Relaxed structures from a DFT study of these cases:
- H2O adsorbed on a full inhibitor layer of trimethoxy(propyl)silane (bound by Si(nPr)(OMe)3 + H* → SiC5H13O2* + CH4O; 2.0 per nm²) on amorphous TiO2 with 4.1 OH per nm²
- the reaction C5H13O3Si* + H2O → C5H14O3Si + OH* at a full inhibitor layer of trimethoxy(propyl)silane (bound by Si(nPr)(OMe)3 + H* → SiC5H13O2* + CH4O; 2.0 per nm²) on amorphous TiO2 with 4.1 OH per nm²
- the reaction C5H13O2Si* + H2O → C5H14O3Si + H* at a full inhibitor layer of trimethoxy(propyl)silane (bound by Si(nPr)(OMe)3 + H* → SiC5H13O2* + CH4O; 2.0 per nm²) on amorphous TiO2 with 4.1 OH per nm²

They can include metastable forms and reference structures, such as a clean host or a free molecule. Learned potentials proposed many of the starting structures, and made any amorphous part.

A slab (C10H30O79Si2Ti36), relaxed in r2SCAN+rVV10 with the first 47 atoms held:
157
Lattice="13 0 0 -6.5 11.2583 0 0 0 32.5" pbc="T T F"
O 7.145 3.862 6
O -3.152 5.491 6.403
O 4.19 3.112 6.476
O 3.922 0.177 6.751
Ti 8.773 4.061 6.781
O -2.293 8.465 6.923
O 9.6 2.466 7.042
Ti 5.65 3.967 7.07
Ti -2.344 6.75 7.476
Ti 3.905 1.723 7.724
O 5.365 5.664 7.66
Ti -2.189 10.043 7.885
O -0.652 6.258 7.987
Ti 9.406 1.253 8.396
O 8.118 4.448 8.43
O 4.618 8.38 8.356
O 4.009 11.092 8.418
O 5.609 2.754 8.466
O 7.615 0.843 8.588
O 2.293 1.978 8.579
O -0.467 9.516 8.633
O -3.709 9.711 8.83
Ti 5.281 6.845 9.042
O 4.681 0.531 9.054
O -3.212 6.684 9.059
O 7.301 7.459 9.077
O 1.489 4.777 9.332
O 6.505 10.214 9.358
Ti 4.756 9.804 9.48
Ti 6.247 1.338 9.596
Ti 8.244 5.801 9.605
Ti 0.101 5.889 9.558
Ti -5.105 9.102 9.731
O 9.809 2.031 9.945
O 3.756 6.204 9.909
Ti 1.299 1.832 10.098
Ti 0.307 9.35 10.187
O 2.165 9.78 10.227
O -0.526 1.768 10.281
O 6.402 5.481 10.282
O 0.693 7.411 10.531
Ti 2.87 4.807 10.566
O -1.097 5.112 10.661
O 4.293 3.589 10.766
O 5.373 8.192 10.752
O -0.17 11.157 10.923
O 1.778 0.325 10.963
O 6.782 2.57 11.063
Ti 10.99 1.42 11.199
O 8.896 5.037 11.155
O 1.809 3.079 11.349
O -1.393 8.983 11.265
O 4.379 10.719 11.279
Ti 5.809 4.258 11.44
O -4.395 8.755 11.431
Ti -2.455 4.947 11.831
Ti 2.657 10.131 11.966
O 10.7 3.055 12.14
O 1.973 5.528 12.097
O 8.76 0.719 12.151
Ti 1.513 7.299 12.292
Ti -2.838 8.576 12.323
O 4.698 5.594 12.364
Ti 5.075 7.513 12.368
O 3.123 8.142 12.362
O 0.916 9.355 12.412
O -2.449 6.765 12.52
Ti -0.761 10.435 12.606
Ti 2.134 0.075 12.737
Ti 7.45 1.846 12.672
O -2.701 10.61 12.729
O 6.802 7.003 12.989
O 11.909 1.179 13.084
Ti 1.884 3.374 13.221
O 6.341 3.881 13.308
O 6.25 0.744 13.466
O 5.446 8.987 13.483
O 2.152 1.631 13.607
O -5.577 10.329 13.631
O -2.191 4.757 13.775
O 0.45 6.85 13.817
Ti -1.439 2.992 13.864
O 0.275 3.681 13.947
H 0.189 5.917 13.904
Ti 7.331 8.375 14.011
O -1.177 9.146 13.954
Ti 5.329 10.802 13.953
O 8.387 2.595 14.105
O -3.773 8.172 14.061
O 3.466 10.546 14.085
O 3.271 4.009 14.224
Ti 4.79 4.949 14.185
Ti -2.917 6.43 14.423
O 4.361 6.678 14.658
H 7.09 0.353 14.973
Ti 7.502 4.149 15.045
O 8.554 5.593 15.012
Ti -0.351 8.229 15.228
O 1.455 8.783 15.182
O 10.783 2.44 15.36
O -1.615 6.851 15.542
O 7.834 0.32 15.604
O 5.904 4.7 15.663
O 6.762 8.095 15.708
O 5.812 11.175 15.673
Ti 9.068 1.843 15.77
Ti 2.63 9.979 15.752
Ti 5.053 7.536 16.123
H 6.341 10.511 16.138
O 4.064 9.003 16.339
O 8.154 3.164 16.522
H 10.869 0.391 16.688
O 9.897 0.408 16.793
O -0.634 9.131 16.797
H 3.523 3.754 17.192
H 5.944 0.704 17.396
O 4.896 6.649 17.671
H 5.095 3.156 17.752
O 1.747 9.668 17.763
C 4.088 3.438 18.074
Si 0.089 9.773 18.091
H 7.109 4.557 18.327
C 6.075 0.264 18.39
H 3.6 2.567 18.513
H -0.624 7 18.612
H 3.265 8.644 18.738
H 8.06 1.005 18.839
H 5.082 0.257 18.854
H 7.507 6.158 18.888
C 2.682 9.554 18.866
H 3.337 10.423 18.854
O 4.114 4.469 19.049
Si 5.114 5.76 19.023
H 6.793 2.18 19.068
C 6.898 5.277 19.128
C 7.04 1.125 19.218
H 1.018 7.176 19.286
C -0.034 7.454 19.413
O -0.193 8.871 19.42
H 8.936 3.458 19.698
H 2.133 9.511 19.805
H 9.454 5.062 20.209
O 4.632 6.705 20.263
H -0.384 7.072 20.37
C 8.789 4.232 20.457
C 7.337 4.694 20.475
C 6.996 0.808 20.707
H 6.689 3.853 20.746
H 0.715 11.015 20.904
H 6.002 1.01 21.114
H 7.716 1.415 21.261
H 7.201 5.446 21.26
H 3.243 5.525 21.265
H 9.101 3.827 21.422
C 4.042 6.241 21.467
H 3.628 7.102 21.993
H 4.786 5.764 22.112
